Relaxed surfaces of Y3Ge2Te (Pmmn)

Miller indices refer to the conventional cell with roughly a = 4.3 Å, b = 4.0 Å, c = 17.1 Å. A slab's termination, or an adsorbate's site, needn't be the most stable one. Unless it was free, the lattice is the bulk crystal's, which may come from another functional.

A (001) slab (4 Ge, 2 Te and 6 Y atoms), relaxed in r2SCAN:
12
Lattice="4.1071 0 0 0 4.2476 0 0 0 29.7961" pbc="T T F"
Te 3.08 1.062 7.573
Y 1.027 3.186 8.404
Y 3.08 1.062 10.766
Ge 1.027 3.186 11.255
Ge 3.08 3.186 13.158
Y 1.027 1.062 13.682
Y 3.08 3.186 16.114
Ge 1.027 1.062 16.638
Ge 3.08 1.062 18.541
Y 1.027 3.186 19.03
Y 3.08 1.062 21.392
Te 1.027 3.186 22.223

A (111) slab (16 Ge, 8 Te and 24 Y atoms), relaxed in r2SCAN:
48
Lattice="5.9085 0 0 2.855 17.4355 0 0 0 25.6979" pbc="T T F"
Ge 4.408 4.428 7.794
Te 1.351 7.958 7.919
Y 1.439 4.861 8.043
Ge 2.911 16.27 8.203
Y 4.296 7.296 8.272
Te 4.374 10.816 8.321
Y 5.872 16.858 8.428
Ge 2.942 2.386 8.477
Y 5.816 1.807 8.815
Y 7.333 11.348 8.773
Ge 7.376 14.228 8.822
Y 4.384 13.829 9.217
Ge 1.346 4.126 10.816
Y 4.312 4.537 10.764
Y 1.394 6.985 11.045
Te 4.356 7.625 11.242
Ge 5.773 15.975 11.188
Y 2.851 16.472 11.179
Y 4.442 10.947 11.544
Y 2.904 1.445 11.582
Te 7.386 10.262 11.553
Ge 5.863 1.971 11.716
Y 7.323 13.381 11.994
Ge 4.374 13.795 12.114
Ge 4.39 3.641 13.584
Y 1.441 4.055 13.704
Ge 2.9 15.465 13.982
Te 1.377 7.173 14.145
Y 5.86 15.991 14.116
Y 4.322 6.488 14.154
Y 5.913 0.964 14.519
Ge 2.99 1.46 14.51
Te 4.407 9.81 14.455
Y 7.369 10.451 14.653
Y 4.451 12.899 14.933
Ge 7.418 13.31 14.881
Y 4.379 3.606 16.48
Ge 1.388 3.208 16.876
Y 1.431 6.088 16.924
Y 2.947 15.628 16.883
Ge 5.822 15.05 17.221
Y 2.892 0.577 17.27
Te 4.39 6.62 17.377
Y 4.468 10.139 17.426
Ge 5.852 1.165 17.495
Y 7.324 12.575 17.655
Te 7.413 9.477 17.778
Ge 4.355 13.007 17.904

A (112) slab (16 Ge, 8 Te and 24 Y atoms), relaxed in r2SCAN:
48
Lattice="5.9085 0 0 -0.1986 18.17 0 0 0 25.5958" pbc="T T F"
Te 1.344 12.612 7.175
Y 4.301 13.135 7.764
Ge -0.155 17.936 8.036
Y 2.995 0.285 8.356
Ge 4.317 15.861 8.362
Ge 4.372 5.24 8.612
Y 1.321 15.346 8.616
Y 1.402 5.627 8.928
Ge 2.918 3.14 8.966
Y 5.796 2.526 9.184
Te 1.311 8.64 9.318
Y 4.258 7.953 9.594
Te 4.343 11.28 10.153
Y 1.401 11.999 10.306
Ge 2.729 17.057 10.901
Y 5.704 17.544 10.994
Y 4.28 14.317 11.234
Ge 1.331 14.711 11.427
Ge 1.323 4.436 11.537
Y 4.286 4.843 11.571
Y 2.892 1.658 11.828
Ge 5.85 2.159 12.06
Y 1.366 7.2 12.287
Te 4.324 7.78 12.597
Te 1.386 10.39 12.999
Y 4.344 10.97 13.309
Ge -0.14 16.011 13.536
Y 2.818 16.512 13.767
Y 1.424 13.327 14.025
Ge 4.387 13.734 14.059
Ge 4.379 3.459 14.169
Y 1.43 3.853 14.362
Y 0.006 0.626 14.602
Ge 2.981 1.113 14.695
Y 4.309 6.171 15.29
Te 1.367 6.89 15.443
Y 1.452 10.217 16.002
Te 4.399 9.53 16.277
Y -0.086 15.644 16.412
Ge 2.792 15.03 16.629
Y 4.308 12.543 16.668
Y 4.389 2.824 16.98
Ge 1.338 12.93 16.983
Ge 1.393 2.309 17.234
Y 2.715 17.885 17.239
Ge 5.865 0.234 17.56
Y 1.409 5.035 17.832
Te 4.366 5.558 18.421

A (110) slab (16 Ge, 8 Te and 24 Y atoms), relaxed in r2SCAN with the first 24 atoms held:
48
Lattice="5.9085 0 0 0 17.1836 0 0 0 25.6341" pbc="T T F"
Y 2.905 1.216 10.603
Ge 5.859 1.735 10.603
Ge 2.905 15.449 10.603
Y 5.859 15.968 10.603
Ge 4.431 3.667 12.079
Y 1.477 4.112 12.079
Y 4.431 6.544 12.079
Te 1.477 7.248 12.079
Te 4.431 9.936 12.079
Y 1.477 10.64 12.079
Y 4.431 13.072 12.079
Ge 1.477 13.517 12.079
Y 0.05 1.216 13.555
Ge 3.004 1.735 13.555
Ge 0.05 15.449 13.555
Y 3.004 15.968 13.555
Ge 1.576 3.667 15.031
Y 4.531 4.112 15.031
Y 1.576 6.544 15.031
Te 4.531 7.248 15.031
Te 1.576 9.936 15.031
Y 4.531 10.64 15.031
Y 1.576 13.072 15.031
Ge 4.531 13.517 15.031
Ge 2.866 1.855 7.7
Ge 5.821 15.329 7.7
Y 5.79 1.177 7.817
Y 2.836 16.007 7.817
Te 4.355 7.18 8.829
Te 1.4 10.004 8.829
Ge 1.401 3.689 8.864
Ge 4.355 13.494 8.864
Y 4.33 4.105 9.193
Y 1.396 6.596 9.182
Y 4.35 10.588 9.182
Y 1.375 13.078 9.193
Y 3.158 1.198 16.431
Y 0.204 15.986 16.431
Ge 0.165 1.771 16.706
Ge 3.119 15.413 16.706
Y 1.631 4.073 17.831
Y 4.585 13.111 17.831
Ge 4.553 3.583 17.938
Y 4.648 6.491 17.899
Y 1.694 10.692 17.899
Ge 1.599 13.601 17.938
Te 1.683 7.124 18.297
Te 4.638 10.059 18.297

A (113) slab (16 Ge, 8 Te and 24 Y atoms), relaxed in r2SCAN with the first 24 atoms held:
48
Lattice="5.9085 0 0 2.6564 19.3323 0 0 0 27.1908" pbc="T T F"
Y 4.233 8.522 11.345
Ge 5.561 18.467 11.488
Te 1.279 9.148 11.667
Y 7.088 15.677 11.711
Y 2.607 18.928 11.726
Ge 4.133 16.073 11.915
Ge 1.378 4.612 12.651
Y 2.905 1.757 12.84
Y 4.332 5.008 12.855
Te 4.233 11.537 12.899
Ge 5.859 2.218 13.078
Y 7.187 12.163 13.222
Y 1.378 7.169 13.969
Ge 2.706 17.114 14.113
Te 4.332 7.795 14.292
Y 4.233 14.324 14.336
Y 5.66 17.575 14.35
Ge 7.187 14.72 14.54
Ge 4.431 3.259 15.276
Y 5.958 0.404 15.465
Y 1.477 3.655 15.479
Te 7.286 10.184 15.523
Ge 3.004 0.866 15.702
Y 4.332 10.81 15.846
Te 4.095 14.504 7.44
Y 7.042 14.978 8.07
Ge 5.838 0.383 8.845
Ge 7.036 17.609 9.062
Y 2.869 0.904 9.227
Y 4.059 17.06 9.159
Ge 4.331 5.927 10.038
Te 7.155 12.881 10.179
Y 5.708 3.039 10.272
Ge 2.796 3.697 10.268
Y 1.347 6.277 10.373
Y 4.205 13.618 10.512
Y 4.36 5.715 16.679
Y 7.218 13.055 16.818
Ge 5.769 15.636 16.923
Y 2.857 16.294 16.918
Te 1.41 6.451 17.012
Ge 4.234 13.406 17.153
Y 4.506 2.272 18.031
Y 5.695 18.428 17.963
Ge 1.529 1.724 18.129
Ge 2.727 18.949 18.346
Y 1.523 4.354 19.12
Te 4.47 4.828 19.751

A (011) slab (12 Ge, 6 Te and 18 Y atoms), relaxed in r2SCAN:
36
Lattice="4.2476 0 0 0 17.6677 0 0 0 28.329" pbc="T T F"
Y 1.062 12.386 7.682
Ge 1.062 15.055 8.484
Te 3.186 10.738 9.101
Y 3.186 17.027 9.103
Ge 3.186 2.302 9.82
Y 1.062 4.267 10.184
Y 3.186 13.689 10.258
Te 1.062 7.273 10.578
Ge 1.062 15.983 10.833
Y 1.062 10.525 11.359
Y 1.062 1.117 11.603
Ge 3.186 3.541 12.088
Ge 1.062 13.363 12.3
Y 3.186 6.425 12.628
Y 3.186 15.842 12.948
Te 3.186 9.47 13.395
Ge 3.186 1.059 13.681
Y 3.186 12.416 14.086
Y 1.062 3.342 14.243
Ge 1.062 14.699 14.648
Te 1.062 6.288 14.934
Y 1.062 17.584 15.381
Y 1.062 9.333 15.701
Ge 3.186 2.395 16.029
Ge 1.062 12.217 16.241
Y 3.186 14.641 16.726
Y 3.186 5.233 16.97
Ge 3.186 17.443 17.496
Te 3.186 8.485 17.751
Y 1.062 2.069 18.071
Y 3.186 11.492 18.145
Ge 1.062 13.457 18.508
Te 1.062 5.02 19.228
Y 1.062 16.399 19.226
Ge 3.186 0.703 19.845
Y 3.186 3.372 20.647
